Relaxed structures from a DFT study of these cases:
- isopropoxodimethylaluminium adsorbed on a full inhibitor layer of butanethiol (bound by BuSH → C4H9S* + ½ H2; 5.7 per nm²) on bare Ru(0001)
- the reaction [C4H9S]* + AlMe2(OiPr) → Me* + [C4H9S]AlMe(OiPr) (AlMe2(OiPr) = isopropoxodimethylaluminium) at a full inhibitor layer of butanethiol (bound by BuSH → C4H9S* + ½ H2; 5.7 per nm²) on bare Ru(0001)
- the reaction AlMe2(OiPr) → AlMe(OiPr)* + Me* (AlMe2(OiPr) = isopropoxodimethylaluminium) at a full inhibitor layer of butanethiol (bound by BuSH → C4H9S* + ½ H2; 5.7 per nm²) on bare Ru(0001)
- isopropoxodimethylaluminium adsorbed on a full inhibitor layer of butanethiol (bound by BuSH → C4H9S* + ½ H2; 5.7 per nm²), less one molecule per cell, on bare Ru(0001)
- the reaction [C4H9S]* + AlMe2(OiPr) → Me* + [C4H9S]AlMe(OiPr)* (AlMe2(OiPr) = isopropoxodimethylaluminium) at a full inhibitor layer of butanethiol (bound by BuSH → C4H9S* + ½ H2; 5.7 per nm²), less one molecule per cell, on bare Ru(0001)
- the reaction AlMe2(OiPr) → AlMe(OiPr)* + Me* (AlMe2(OiPr) = isopropoxodimethylaluminium) at a full inhibitor layer of butanethiol (bound by BuSH → C4H9S* + ½ H2; 5.7 per nm²), less one molecule per cell, on bare Ru(0001)

They can include metastable forms and reference structures, such as a clean host or a free molecule. Learned potentials proposed many of the starting structures, and made any amorphous part.

A slab (AlC41H94ORu100S9), relaxed in r2SCAN+rVV10 with the first 50 atoms held:
246
Lattice="13.485 0 0 -6.7425 11.6784 0 0 0 32.5" pbc="T T F"
Ru 0 1.557 6
Ru 2.697 1.557 6
Ru 5.394 1.557 6
Ru 8.091 1.557 6
Ru 10.788 1.557 6
Ru -1.349 3.893 6
Ru 1.348 3.893 6
Ru 4.045 3.893 6
Ru 6.742 3.893 6
Ru 9.439 3.893 6
Ru -2.697 6.229 6
Ru 0 6.229 6
Ru 2.697 6.229 6
Ru 5.394 6.229 6
Ru 8.091 6.229 6
Ru -4.046 8.564 6
Ru -1.349 8.564 6
Ru 1.348 8.564 6
Ru 4.045 8.564 6
Ru 6.742 8.564 6
Ru -5.394 10.9 6
Ru -2.697 10.9 6
Ru 0 10.9 6
Ru 2.697 10.9 6
Ru 5.394 10.9 6
Ru 1.348 0.779 8.126
Ru 4.045 0.779 8.126
Ru 6.742 0.779 8.126
Ru 9.439 0.779 8.126
Ru 12.136 0.779 8.126
Ru 0 3.114 8.126
Ru 2.697 3.114 8.126
Ru 5.394 3.114 8.126
Ru 8.091 3.114 8.126
Ru 10.788 3.114 8.126
Ru -1.349 5.45 8.126
Ru 1.348 5.45 8.126
Ru 4.045 5.45 8.126
Ru 6.742 5.45 8.126
Ru 9.439 5.45 8.126
Ru -2.697 7.786 8.126
Ru 0 7.786 8.126
Ru 2.697 7.786 8.126
Ru 5.394 7.786 8.126
Ru 8.091 7.786 8.126
Ru -4.046 10.121 8.126
Ru -1.349 10.121 8.126
Ru 1.348 10.121 8.126
Ru 4.045 10.121 8.126
Ru 6.742 10.121 8.126
Ru 5.387 1.556 10.237
Ru 8.087 1.55 10.238
Ru 10.783 1.561 10.238
Ru -1.358 3.895 10.249
Ru 6.734 3.901 10.246
Ru 9.445 3.895 10.25
Ru -2.7 6.234 10.232
Ru -0.009 6.222 10.232
Ru 8.088 6.23 10.243
Ru -4.05 8.57 10.239
Ru -1.347 8.557 10.243
Ru 1.354 8.555 10.247
Ru 4.052 8.564 10.234
Ru -2.707 10.902 10.239
Ru 0.003 10.905 10.244
Ru 2.703 10.899 10.231
Ru 0.01 1.554 10.259
Ru 2.69 1.568 10.25
Ru 1.356 3.883 10.25
Ru 4.041 3.893 10.255
Ru 2.697 6.23 10.257
Ru 5.4 6.241 10.252
Ru 6.736 8.572 10.268
Ru -5.392 10.903 10.265
Ru 5.398 10.9 10.258
Ru 1.352 0.785 12.344
Ru 4.054 0.773 12.293
Ru 6.769 0.775 12.314
Ru 9.434 0.769 12.29
Ru 12.125 0.783 12.314
Ru -0.008 3.137 12.319
Ru 5.395 3.095 12.312
Ru 8.07 3.146 12.293
Ru 10.774 3.117 12.319
Ru -1.338 5.437 12.304
Ru 4.048 5.424 12.312
Ru 9.413 5.438 12.321
Ru 1.334 5.478 12.295
Ru 6.759 5.462 12.288
Ru -2.679 7.746 12.31
Ru 0.007 7.794 12.317
Ru 2.702 7.771 12.322
Ru 5.429 7.77 12.349
Ru 8.087 7.777 12.317
Ru -4.019 10.122 12.327
Ru -1.336 10.116 12.302
Ru 1.345 10.134 12.31
Ru 4.044 10.114 12.314
Ru 2.685 3.146 12.352
Ru 6.748 10.176 12.351
S -4.028 8.492 14.021
S 4.019 8.567 14.021
S 0.02 9.322 14.04
S 5.361 1.501 14.054
S 10.649 1.575 14.066
S -0.173 4.609 14.129
S 8.445 4.43 14.245
S 3.589 4.3 14.29
S -5.874 11.322 14.322
H 6.175 4.649 15.124
H 7.02 6.207 15.139
H 2.075 6.015 15.198
H 8.626 1.385 15.33
H -0.081 1.643 15.296
H -2.232 4.251 15.299
C 7.123 5.141 15.36
H 3.484 1.69 15.479
C -0.054 0.601 15.62
C 9.672 1.244 15.614
C -1.223 4.48 15.644
C 2.844 5.356 15.608
H 12.405 0.229 15.656
C 4.477 1.271 15.661
H 7.854 8.442 15.749
H 4.375 0.187 15.777
H 9.845 0.18 15.797
C -4.561 8.219 15.761
C 3.801 8.85 15.833
H 3.698 5.965 15.925
H -1.595 6.571 15.875
H 9.065 7.147 15.93
C 0.114 9.13 15.863
H 3.153 9.727 15.899
H 5.708 9.801 15.936
H 0.925 8.423 16.05
H -0.829 8.656 16.146
H -0.355 11.197 16.064
H -0.835 3.628 16.21
H 3.264 7.985 16.225
H 1.316 10.828 16.392
H 1.381 4.055 16.489
C -1.168 5.751 16.465
H 5.704 8.139 16.486
C 5.134 9.073 16.518
H -3.947 10.12 16.529
H 9.822 3.134 16.603
C 0.296 10.469 16.552
H 5.188 3.014 16.673
H -0.123 6.015 16.659
C 5.169 1.93 16.834
C 10.068 2.088 16.804
C 2.34 4.511 16.762
C 7.551 4.892 16.797
H -2.771 8.838 16.784
C -3.842 9.062 16.791
H 1.674 0.809 16.881
H 6.215 1.606 16.889
H 3.033 3.68 16.931
H 8.597 5.198 16.919
C 0.649 0.428 16.956
H 11.149 2.04 16.952
H 7.527 3.815 17.005
H -6.004 11.038 17.183
H -2.992 5.594 17.6
H 6.74 6.707 17.587
H 5.654 5.337 17.724
C -1.914 5.599 17.791
C 6.705 5.638 17.82
H 8.275 1.703 17.932
H -0.131 2.202 17.891
H 1.631 6.22 17.879
H 3.394 1.848 18.043
C 4.974 9.548 17.962
C -0.014 10.414 18.046
H 4.316 10.426 17.973
H 12.37 0.772 18.136
C -0.079 1.127 18.101
C 4.456 1.6 18.142
C 9.36 1.628 18.075
C 2.206 5.302 18.06
H 7.975 8.961 18.137
H 9.568 0.564 18.245
H -1.686 4.625 18.238
C -4.425 8.805 18.18
H -1.046 10.071 18.177
H 4.498 0.519 18.308
H -1.647 7.692 18.332
H 5.942 9.898 18.334
H 3.201 5.634 18.38
H -4.288 7.748 18.44
H 0.947 8.504 18.451
H 0.021 11.43 18.453
H 3.466 8.101 18.573
C -1.57 6.701 18.785
C 0.934 9.527 18.839
H 1.956 9.909 18.786
H 0.545 4.173 18.869
C 4.433 8.482 18.905
H 5.118 7.634 18.964
H -3.921 10.745 18.991
H 9.569 3.499 19.145
H 4.946 3.418 19.214
C 1.551 4.487 19.163
C 7.193 5.415 19.246
H -0.547 6.593 19.157
C 5.041 2.336 19.338
C 9.783 2.438 19.292
C -3.828 9.691 19.262
H 2.126 3.582 19.373
H 8.226 5.758 19.356
H -2.767 9.478 19.415
C 0.567 0.898 19.46
H 1.614 1.21 19.46
H 6.105 2.11 19.455
H 10.857 2.34 19.47
H 7.171 4.356 19.511
H -2.267 6.696 19.632
H -6.201 11.519 19.732
H 4.298 8.875 19.914
H 0.65 9.47 19.892
H 6.585 5.956 19.975
H 1.466 5.05 20.093
H 0.053 1.458 20.246
H 9.264 2.113 20.197
H -4.331 9.545 20.22
H 4.539 2.06 20.268
H 2.023 7.22 20.503
H -0.654 4.076 21.069
H 11.073 4.117 21.217
C 2.328 7.333 21.544
H -3.858 7.159 21.594
C -1.479 4.43 21.693
H 3.338 6.931 21.653
H 2.35 8.401 21.774
Al -1.435 6.358 21.977
H -2.793 8.523 21.959
C -3.007 7.48 22.201
H 1.377 5.546 22.25
O 0.053 7.135 22.254
C 1.356 6.626 22.472
H -1.411 3.887 22.641
H -3.341 7.461 23.244
C 1.731 6.82 23.932
H 2.735 6.442 24.133
H 1.699 7.882 24.183
H 1.029 6.294 24.583

A slab (AlC41H94ORu100S9), relaxed in r2SCAN+rVV10 with the first 50 atoms held:
246
Lattice="13.485 0 0 -6.7425 11.6784 0 0 0 32.5" pbc="T T F"
Ru 0 1.557 6
Ru 2.697 1.557 6
Ru 5.394 1.557 6
Ru 8.091 1.557 6
Ru 10.788 1.557 6
Ru -1.349 3.893 6
Ru 1.348 3.893 6
Ru 4.045 3.893 6
Ru 6.742 3.893 6
Ru 9.439 3.893 6
Ru -2.697 6.229 6
Ru 0 6.229 6
Ru 2.697 6.229 6
Ru 5.394 6.229 6
Ru 8.091 6.229 6
Ru -4.046 8.564 6
Ru -1.349 8.564 6
Ru 1.348 8.564 6
Ru 4.045 8.564 6
Ru 6.742 8.564 6
Ru -5.394 10.9 6
Ru -2.697 10.9 6
Ru 0 10.9 6
Ru 2.697 10.9 6
Ru 5.394 10.9 6
Ru 1.348 0.779 8.126
Ru 4.045 0.779 8.126
Ru 6.742 0.779 8.126
Ru 9.439 0.779 8.126
Ru 12.136 0.779 8.126
Ru 0 3.114 8.126
Ru 2.697 3.114 8.126
Ru 5.394 3.114 8.126
Ru 8.091 3.114 8.126
Ru 10.788 3.114 8.126
Ru -1.349 5.45 8.126
Ru 1.348 5.45 8.126
Ru 4.045 5.45 8.126
Ru 6.742 5.45 8.126
Ru 9.439 5.45 8.126
Ru -2.697 7.786 8.126
Ru 0 7.786 8.126
Ru 2.697 7.786 8.126
Ru 5.394 7.786 8.126
Ru 8.091 7.786 8.126
Ru -4.046 10.121 8.126
Ru -1.349 10.121 8.126
Ru 1.348 10.121 8.126
Ru 4.045 10.121 8.126
Ru 6.742 10.121 8.126
Ru 5.388 1.557 10.236
Ru 8.088 1.552 10.24
Ru 10.782 1.56 10.238
Ru -1.358 3.895 10.249
Ru 1.358 3.881 10.25
Ru 6.734 3.899 10.245
Ru -2.7 6.234 10.233
Ru -0.009 6.223 10.232
Ru 8.09 6.229 10.241
Ru -4.051 8.571 10.239
Ru -1.344 8.557 10.243
Ru 1.354 8.554 10.249
Ru 4.053 8.565 10.235
Ru -2.707 10.901 10.238
Ru 0.005 10.905 10.245
Ru 2.703 10.9 10.233
Ru 0.011 1.556 10.259
Ru 2.691 1.569 10.251
Ru 4.041 3.891 10.253
Ru 9.447 3.896 10.251
Ru 2.697 6.231 10.256
Ru 5.4 6.242 10.252
Ru 6.736 8.572 10.271
Ru -5.39 10.904 10.265
Ru 5.399 10.899 10.256
Ru 1.355 0.785 12.343
Ru 4.057 0.772 12.292
Ru 6.772 0.774 12.314
Ru 9.435 0.769 12.292
Ru 12.127 0.781 12.312
Ru -0.005 3.139 12.319
Ru 5.398 3.095 12.313
Ru 10.776 3.113 12.319
Ru 8.074 3.153 12.297
Ru -1.337 5.438 12.306
Ru 4.048 5.422 12.31
Ru 9.41 5.434 12.325
Ru 1.334 5.477 12.293
Ru 6.753 5.467 12.281
Ru -2.678 7.747 12.308
Ru 0.008 7.793 12.319
Ru 2.703 7.77 12.323
Ru 8.089 7.774 12.318
Ru -4.018 10.122 12.327
Ru -1.337 10.117 12.299
Ru 1.345 10.132 12.312
Ru 4.047 10.115 12.315
Ru 2.686 3.145 12.353
Ru 5.428 7.77 12.352
Ru 6.75 10.177 12.353
S -4.026 8.489 14.019
S 4.02 8.568 14.025
S 0.018 9.32 14.042
S 5.367 1.498 14.052
S 10.656 1.568 14.071
S -0.173 4.611 14.13
S 3.596 4.296 14.287
S 8.494 4.4 14.266
S -5.862 11.334 14.326
H 6.195 4.6 15.061
H 7.015 6.171 15.091
H 2.083 6.011 15.193
H 8.627 1.358 15.326
H -0.031 1.686 15.266
H -2.221 4.22 15.307
C 7.128 5.107 15.322
H 3.492 1.696 15.478
C -0.017 0.651 15.613
C 9.673 1.229 15.617
C -1.214 4.461 15.649
C 2.861 5.362 15.602
H 4.348 0.169 15.744
H 12.437 0.296 15.665
C 4.476 1.252 15.651
H 7.857 8.374 15.744
H 9.857 0.167 15.804
C -4.552 8.185 15.755
C 3.825 8.865 15.838
H 3.716 5.98 15.899
H -1.619 6.543 15.899
H 9.107 7.116 15.915
C 0.134 9.092 15.862
H 3.136 9.71 15.903
H 5.688 9.902 15.877
H 0.973 8.411 16.024
H -0.787 8.578 16.143
H -0.431 11.124 16.13
H -0.812 3.61 16.207
H 3.338 7.982 16.257
H 1.27 10.838 16.384
H 1.425 4.055 16.515
C -1.172 5.726 16.478
H 5.774 8.263 16.476
C 5.159 9.169 16.492
H -3.991 10.099 16.528
H 9.801 3.126 16.592
C 0.276 10.423 16.576
H 5.212 2.958 16.704
H -0.129 6.008 16.663
C 5.181 1.871 16.837
C 10.052 2.083 16.805
C 2.379 4.53 16.773
C 7.494 4.879 16.779
H -2.784 8.849 16.791
C -3.862 9.044 16.791
C 0.693 0.496 16.949
H 1.716 0.879 16.866
H 6.224 1.535 16.878
H 11.133 2.046 16.963
H 3.085 3.713 16.956
H 7.558 3.802 16.974
H 8.496 5.281 16.972
H -5.954 11.108 17.187
H 6.405 6.58 17.496
H 5.516 5.076 17.608
H -2.981 5.514 17.626
C 6.51 5.52 17.748
C -1.902 5.554 17.81
H 8.252 1.689 17.919
H -0.082 2.279 17.87
H 1.64 6.248 17.853
C 5.004 9.681 17.924
H 4.285 10.51 17.924
H 12.411 0.856 18.117
C -0.037 1.205 18.087
C 4.471 1.514 18.14
C 9.336 1.632 18.075
H 3.412 1.781 18.053
C 2.238 5.35 18.053
H 7.947 8.904 18.123
C 0.026 10.326 18.08
C -4.451 8.77 18.173
H -0.99 9.952 18.244
H 4.497 0.427 18.27
H 9.556 0.574 18.265
H -1.641 4.586 18.253
H -1.694 7.654 18.346
H 5.953 10.111 18.255
H 3.229 5.713 18.354
H -4.293 7.715 18.429
H 1.039 8.431 18.419
H 0.049 11.335 18.504
H 3.655 8.112 18.607
H 2.038 9.851 18.719
C -1.584 6.667 18.801
C 1.026 9.449 18.818
H 0.615 4.196 18.907
C 4.572 8.614 18.92
H 5.345 7.851 19.029
H -4.001 10.716 19.001
H 9.511 3.524 19.116
C 1.612 4.55 19.184
C 6.953 5.381 19.199
H -0.551 6.591 19.158
C 9.733 2.467 19.285
H 4.971 3.288 19.277
C -3.877 9.663 19.262
C 5.07 2.202 19.356
H 2.217 3.671 19.422
H 7.892 5.915 19.37
H -2.809 9.48 19.406
C 0.599 0.982 19.452
H 1.648 1.285 19.459
H 6.136 1.976 19.453
H 10.805 2.382 19.479
H 7.118 4.334 19.461
H -2.27 6.639 19.655
H -6.181 11.604 19.73
H 6.21 5.783 19.892
H 4.386 9.043 19.907
H 0.794 9.377 19.882
H 1.513 5.142 20.095
H 0.082 1.55 20.229
H 9.204 2.152 20.188
H -4.369 9.493 20.221
H 4.579 1.888 20.28
H 2.276 7.25 20.518
H -2.175 4.191 21.08
H -0.426 4.04 21.251
C 2.567 7.351 21.564
C -1.324 4.457 21.713
H 3.579 6.956 21.681
H -3.658 7.195 21.71
H 2.577 8.416 21.809
H -2.552 8.564 21.864
Al -1.222 6.386 21.986
H 1.615 5.55 22.23
O 0.285 7.132 22.24
C -2.76 7.553 22.22
C 1.586 6.626 22.468
H -1.468 3.929 22.661
H -3.011 7.641 23.282
C 1.941 6.798 23.937
H 2.946 6.424 24.143
H 1.899 7.855 24.205
H 1.236 6.255 24.57

A slab (C36H81Ru100S9), relaxed in r2SCAN+rVV10 with the first 50 atoms held:
226
Lattice="13.485 0 0 -6.7425 11.6784 0 0 0 27.5" pbc="T T F"
Ru 0 1.557 6
Ru 2.697 1.557 6
Ru 5.394 1.557 6
Ru 8.091 1.557 6
Ru 10.788 1.557 6
Ru -1.349 3.893 6
Ru 1.348 3.893 6
Ru 4.045 3.893 6
Ru 6.742 3.893 6
Ru 9.439 3.893 6
Ru -2.697 6.229 6
Ru 0 6.229 6
Ru 2.697 6.229 6
Ru 5.394 6.229 6
Ru 8.091 6.229 6
Ru -4.046 8.564 6
Ru -1.349 8.564 6
Ru 1.348 8.564 6
Ru 4.045 8.564 6
Ru 6.742 8.564 6
Ru -5.394 10.9 6
Ru -2.697 10.9 6
Ru 0 10.9 6
Ru 2.697 10.9 6
Ru 5.394 10.9 6
Ru 1.348 0.779 8.126
Ru 4.045 0.779 8.126
Ru 6.742 0.779 8.126
Ru 9.439 0.779 8.126
Ru 12.136 0.779 8.126
Ru 0 3.114 8.126
Ru 2.697 3.114 8.126
Ru 5.394 3.114 8.126
Ru 8.091 3.114 8.126
Ru 10.788 3.114 8.126
Ru -1.349 5.45 8.126
Ru 1.348 5.45 8.126
Ru 4.045 5.45 8.126
Ru 6.742 5.45 8.126
Ru 9.439 5.45 8.126
Ru -2.697 7.786 8.126
Ru 0 7.786 8.126
Ru 2.697 7.786 8.126
Ru 5.394 7.786 8.126
Ru 8.091 7.786 8.126
Ru -4.046 10.121 8.126
Ru -1.349 10.121 8.126
Ru 1.348 10.121 8.126
Ru 4.045 10.121 8.126
Ru 6.742 10.121 8.126
Ru 2.714 1.561 10.236
Ru 5.392 1.552 10.23
Ru 8.077 1.553 10.24
Ru 10.794 1.555 10.232
Ru 1.346 3.874 10.239
Ru 4.044 3.895 10.249
Ru 6.746 3.907 10.231
Ru -2.707 6.229 10.241
Ru -0.016 6.218 10.231
Ru 2.701 6.233 10.226
Ru -4.051 8.574 10.243
Ru -1.341 8.569 10.22
Ru 1.367 8.563 10.238
Ru 4.048 8.567 10.242
Ru -5.388 10.898 10.243
Ru -2.712 10.894 10.223
Ru 2.705 10.899 10.242
Ru -0.008 1.553 10.271
Ru -1.368 3.891 10.279
Ru 9.445 3.902 10.251
Ru 5.402 6.225 10.256
Ru 8.108 6.22 10.278
Ru 6.736 8.559 10.259
Ru -0.005 10.912 10.258
Ru 5.392 10.922 10.286
Ru 1.375 0.797 12.303
Ru 4.036 0.757 12.323
Ru 6.772 0.791 12.318
Ru 9.43 0.764 12.271
Ru 2.685 3.09 12.273
Ru 5.385 3.118 12.304
Ru 8.066 3.142 12.294
Ru 10.786 3.108 12.341
Ru 1.347 5.444 12.266
Ru 4.087 5.423 12.322
Ru 6.696 5.437 12.287
Ru -2.706 7.798 12.286
Ru -0.021 7.796 12.287
Ru 2.695 7.755 12.308
Ru 5.405 7.798 12.329
Ru 8.071 7.811 12.334
Ru -4.01 10.143 12.281
Ru -1.349 10.09 12.308
Ru 1.36 10.127 12.319
Ru 4.046 10.09 12.346
Ru 6.777 10.094 12.301
Ru -0.001 3.166 12.358
Ru -1.324 5.423 12.352
Ru 12.19 0.743 12.541
Ru 9.412 5.431 12.595
S 2.643 6.18 14.01
S -0.033 9.293 14.043
S 10.57 1.5 14.088
S 5.2 1.671 14.106
S -3.961 7.235 14.056
S 0.302 0.069 14.153
S -0.378 4.528 14.314
S 4.562 8.783 14.276
S 8.536 4.095 14.363
H 6.243 4.699 14.97
H 7.363 6.042 15.207
H 8.577 1.013 15.279
H 0.517 2.069 15.432
H 3.288 2.237 15.449
C 7.231 4.965 15.359
H 6.608 9.529 15.431
H -2.518 4.431 15.477
H 3.063 11.442 15.547
C 9.618 0.84 15.561
C 4.36 2.365 15.618
H 4.582 3.435 15.615
C 0.202 1.059 15.709
C -1.509 4.096 15.716
H 1.045 6.479 15.704
C 2.129 6.627 15.716
C 5.695 9.007 15.723
H -1.532 3.013 15.801
C -3.487 7.021 15.817
H -2.398 6.953 15.792
H 2.367 7.692 15.808
C -0.544 9.213 15.815
H -1.631 9.306 15.796
H 12.624 1.079 15.954
H 5.95 7.975 15.985
H 9.596 6.058 16.137
H -0.129 11.275 16.126
H -0.271 8.216 16.169
H -3.667 9.119 16.286
H 1.186 10.21 16.593
C 0.096 10.324 16.62
H 2.074 0.531 16.651
H 2.489 4.752 16.697
H 3.88 5.826 16.658
C -3.974 8.151 16.699
H 8.416 8.169 16.715
H 4.999 10.776 16.733
H 9.837 2.587 16.771
C 7.402 4.596 16.831
C 2.793 5.802 16.798
H 3.903 9.411 16.847
C 0.999 0.499 16.868
H 4.484 0.667 16.936
C 9.943 1.504 16.881
H 5.938 1.644 16.871
C 4.843 1.702 16.89
H -0.911 5.817 16.873
C 4.966 9.688 16.871
H 6.966 3.608 17.022
C -0.955 4.725 16.984
H -5.999 11.123 17.023
H 0.084 4.399 17.124
H 8.471 4.492 17.057
H 10.984 1.315 17.169
H 5.739 5.759 17.571
H 7.269 6.602 17.569
H 7.984 1.186 17.685
C 6.807 5.631 17.78
C 9.022 1.018 17.994
H 0.99 2.339 17.987
H 4.716 3.52 18.009
C 0.683 1.296 18.135
C 4.403 2.477 18.126
H 10.68 4.688 18.086
C -3.421 7.987 18.113
H -2.327 8.009 18.063
H -1.491 10.304 18.072
C -0.396 10.344 18.067
H 2.39 11.612 18.112
H 3.309 2.5 18.17
C -1.762 4.377 18.229
C 2.427 6.333 18.183
C 5.535 9.323 18.239
H 6.616 9.503 18.242
H -0.406 1.324 18.266
H -1.788 3.29 18.348
H 1.335 6.4 18.255
H 2.8 7.361 18.275
H 5.407 8.246 18.401
H -3.686 6.993 18.494
H -0.059 8.234 18.496
H -0.128 11.301 18.522
H -3.758 10.055 18.659
C 0.168 9.215 18.919
H 1.257 9.291 18.986
C -3.92 9.056 19.071
H 9.125 2.793 19.232
C 7.015 5.282 19.247
H 5.011 11.178 19.226
H 2.407 0.666 19.29
C 9.281 1.715 19.322
H 2.567 4.461 19.27
H 4.051 5.412 19.305
C 2.959 5.481 19.327
H -4.992 8.949 19.254
C 1.323 0.734 19.395
C 4.97 1.921 19.424
H 6.064 1.943 19.408
H -1.194 6.104 19.413
H 3.806 9.906 19.415
C 4.881 10.102 19.372
H 6.52 4.342 19.507
C -1.199 5.013 19.492
H 8.08 5.164 19.469
H 4.669 0.883 19.582
H -5.794 11.408 19.607
H 10.311 1.558 19.656
H -0.168 4.69 19.663
H 6.623 6.062 19.905
H -0.234 9.239 19.934
H -3.412 9.005 20.036
H 8.618 1.343 20.107
H 1.111 1.361 20.264
H 4.637 2.503 20.286
H 2.673 5.895 20.296
H 5.307 9.843 20.343
H -1.783 4.744 20.374
